Relaxed structures: P4/mmm FePt(001) on Fd-3m HfMo2(100)

4 cells of FePt(001) on 1 of HfMo2(100), with [010] along [011]; the film is strained by −2.3% and −2.3% in the plane and +2.5% along its normal. The learned potential PET-MAD placed the film on the substrate, for up to three pairs of terminations. DFT then relaxed up to 6 Å on each side of the interface, with the rest of the substrate held and the rest of the film rigid, and the same atoms of each slab alone.

The interface (16 Fe, 7 Hf, 14 Mo and 16 Pt atoms), relaxed in r2SCAN+rVV10:
53
Lattice="5.3282 0 0 0 5.3282 0 0 0 40.32" pbc="T T F"
Hf 0.024 2.668 6.724
Mo 2.662 1.257 7.467
Mo 2.671 4.07 7.469
Hf 0.009 0.003 8.392
Mo 1.336 2.664 9.312
Mo 4.005 2.664 9.306
Hf 2.667 0.001 10.228
Mo 0.001 1.327 11.167
Mo 0.001 3.995 11.166
Hf 2.664 2.664 12.101
Mo 1.332 0 13.043
Mo 3.996 0 13.043
Hf 0 2.664 13.968
Mo 2.664 1.334 14.937
Mo 2.664 3.996 14.933
Hf 5.328 0 15.813
Mo 1.347 2.663 16.808
Mo 3.981 2.663 16.808
Hf 2.664 5.328 17.799
Mo 0 4.07 18.546
Mo 0 1.265 18.567
Fe 1.454 2.683 20.228
Fe 3.873 2.683 20.228
Fe 1.414 0.004 20.359
Fe 3.913 0.004 20.359
Pt 0 1.36 22.113
Pt 0 3.996 22.131
Pt 2.664 1.356 22.195
Pt 2.664 3.999 22.207
Fe 1.317 0.016 24.068
Fe 4.011 0.016 24.068
Fe 1.32 2.674 24.087
Fe 4.008 2.674 24.087
Pt 0 1.345 25.982
Pt 2.664 1.345 25.982
Pt 0 4.009 25.982
Pt 2.664 4.009 25.982
Fe 1.332 0.013 27.884
Fe 3.996 0.013 27.884
Fe 1.332 2.677 27.884
Fe 3.996 2.677 27.884
Pt 0 1.345 29.786
Pt 2.664 1.345 29.786
Pt 0 4.009 29.786
Pt 2.664 4.009 29.786
Fe 1.332 0.013 31.687
Fe 3.996 0.013 31.687
Fe 1.332 2.677 31.687
Fe 3.996 2.677 31.687
Pt 0 1.345 33.589
Pt 2.664 1.345 33.589
Pt 0 4.009 33.589
Pt 2.664 4.009 33.589

The strained slab of P4/mmm FePt(001) alone (16 Fe and 16 Pt atoms), relaxed in r2SCAN+rVV10:
32
Lattice="5.3282 0 0 0 5.3282 0 0 0 26.88" pbc="T T F"
Fe 1.33 0.384 6.792
Fe 3.994 0.384 6.792
Fe 1.33 3.048 6.792
Fe 3.994 3.048 6.792
Pt 2.662 1.716 8.672
Pt 5.326 1.716 8.672
Pt 2.662 4.38 8.672
Pt 5.326 4.38 8.672
Fe 1.33 0.384 10.588
Fe 3.994 0.384 10.588
Fe 1.33 3.048 10.588
Fe 3.994 3.048 10.588
Pt 2.662 1.716 12.489
Pt 5.326 1.716 12.489
Pt 2.662 4.38 12.489
Pt 5.326 4.38 12.489
Fe 1.33 0.384 14.391
Fe 3.994 0.384 14.391
Fe 1.33 3.048 14.391
Fe 3.994 3.048 14.391
Pt 2.662 1.716 16.293
Pt 5.326 1.716 16.293
Pt 2.662 4.38 16.293
Pt 5.326 4.38 16.293
Fe 1.33 0.384 18.194
Fe 3.994 0.384 18.194
Fe 1.33 3.048 18.194
Fe 3.994 3.048 18.194
Pt 2.662 1.716 20.096
Pt 5.326 1.716 20.096
Pt 2.662 4.38 20.096
Pt 5.326 4.38 20.096

The interface (16 Fe, 7 Hf, 14 Mo and 16 Pt atoms), relaxed in r2SCAN+rVV10:
53
Lattice="5.3282 0 0 0 5.3282 0 0 0 40.32" pbc="T T F"
Mo 2.673 1.129 6.89
Mo 2.672 4.164 6.87
Hf 0.011 0.002 7.744
Mo 1.333 2.67 8.6
Mo 4.009 2.666 8.603
Hf 2.67 5.327 9.587
Mo 0.003 1.328 10.478
Mo 0.003 3.996 10.484
Hf 2.665 2.665 11.428
Mo 1.332 0 12.364
Mo 3.996 0 12.364
Hf 0 2.664 13.306
Mo 2.664 1.33 14.229
Mo 2.664 3.996 14.237
Hf 0 0.004 15.202
Mo 1.308 2.675 16.103
Mo 4.019 2.675 16.103
Hf 2.664 5.322 17.019
Mo 0 1.343 18.117
Mo 0 4.062 18.132
Hf 2.664 2.608 18.552
Fe 1.364 0.193 20.088
Fe 3.964 0.193 20.089
Fe 1.143 2.938 20.422
Fe 4.185 2.938 20.422
Pt 2.664 1.557 22.047
Pt 2.664 4.25 22.099
Pt 0 1.541 22.225
Pt 0 4.268 22.262
Fe 1.37 0.245 24.089
Fe 3.958 0.245 24.089
Fe 1.355 2.898 24.061
Fe 3.974 2.898 24.061
Pt 0 1.573 25.983
Pt 2.664 1.573 25.983
Pt 0 4.237 25.983
Pt 2.664 4.237 25.983
Fe 1.332 0.241 27.885
Fe 3.996 0.241 27.885
Fe 1.332 2.905 27.885
Fe 3.996 2.905 27.885
Pt 0 1.573 29.787
Pt 2.664 1.573 29.787
Pt 0 4.237 29.787
Pt 2.664 4.237 29.787
Fe 1.332 0.241 31.689
Fe 3.996 0.241 31.689
Fe 1.332 2.905 31.689
Fe 3.996 2.905 31.689
Pt 0 1.573 33.59
Pt 2.664 1.573 33.59
Pt 0 4.237 33.59
Pt 2.664 4.237 33.59

The interface (16 Fe, 7 Hf, 14 Mo and 16 Pt atoms), relaxed in r2SCAN+rVV10:
53
Lattice="5.3282 0 0 0 5.3282 0 0 0 40.32" pbc="T T F"
Mo 2.658 1.357 6.668
Hf 0.003 0.067 7.438
Mo 3.989 2.65 8.178
Mo 1.343 2.651 8.181
Hf 2.667 0.009 9.15
Mo 0.002 3.992 10.039
Mo 0.002 1.338 10.111
Hf 2.663 2.676 11.019
Mo 1.332 0 11.945
Mo 3.996 0 11.945
Hf 0 2.664 12.887
Mo 2.664 1.346 13.825
Mo 2.664 3.985 13.794
Hf 0 5.314 14.781
Mo 1.286 2.651 15.728
Mo 4.042 2.651 15.729
Hf 2.663 5.311 16.405
Mo 0 4.107 17.752
Mo 0 1.186 17.862
Hf 2.663 2.687 18.318
Mo 2.668 0.032 18.954
Fe 1.242 1.443 20.476
Fe 4.083 1.445 20.477
Fe 1.234 3.958 20.459
Fe 4.093 3.956 20.459
Pt 2.663 0.037 22.245
Pt 5.327 0.037 22.337
Pt 2.663 2.705 22.345
Pt 5.327 2.704 22.409
Fe 1.342 1.358 24.248
Fe 3.984 1.358 24.248
Fe 1.341 4.051 24.25
Fe 3.985 4.051 24.25
Pt 2.663 0.041 26.155
Pt 5.327 0.041 26.155
Pt 2.663 2.706 26.155
Pt 5.327 2.706 26.155
Fe 1.331 1.373 28.057
Fe 3.995 1.373 28.057
Fe 1.331 4.037 28.057
Fe 3.995 4.037 28.057
Pt 2.663 0.041 29.959
Pt 5.327 0.041 29.959
Pt 2.663 2.706 29.959
Pt 5.327 2.706 29.959
Fe 1.331 1.373 31.86
Fe 3.995 1.373 31.86
Fe 1.331 4.037 31.86
Fe 3.995 4.037 31.86
Pt 2.663 0.041 33.762
Pt 5.327 0.041 33.762
Pt 2.663 2.706 33.762
Pt 5.327 2.706 33.762
